Relaxed crystal structures

ScTi (Pbcm), relaxed in r2SCAN+rVV10:
{"group": "Pbcm", "cell": {"a": 7.206, "b": 4.921, "c": 4.798}, "sites": [["Sc", "4d", 0.1639, 0.0183, 0.25], ["Ti", "4d", 0.4126, 0.5617, 0.25]]}

ScTi (P-6m2), relaxed in r2SCAN+rVV10:
{"group": "P-6m2", "cell": {"a": 3.117, "c": 4.916}, "sites": [["Sc", "1a", 0, 0, 0], ["Ti", "1d", "1/3", "2/3", 0.5]]}

ScMo (P4/nmm), relaxed in r2SCAN+rVV10:
{"group": "P4/nmm", "origin": 2, "cell": {"a": 3.21, "c": 7.506}, "sites": [["Sc", "2c", 0.25, 0.25, 0.1727], ["Mo", "2c", 0.25, 0.25, 0.5926]]}

ScMo (Pm-3m), relaxed in r2SCAN+rVV10:
{"group": "Pm-3m", "cell": {"a": 3.335}, "sites": [["Sc", "1a", 0, 0, 0], ["Mo", "1b", 0.5, 0.5, 0.5]]}

ScZn (Pm-3m), relaxed in r2SCAN+rVV10:
{"group": "Pm-3m", "cell": {"a": 3.318}, "sites": [["Sc", "1a", 0, 0, 0], ["Zn", "1b", 0.5, 0.5, 0.5]]}
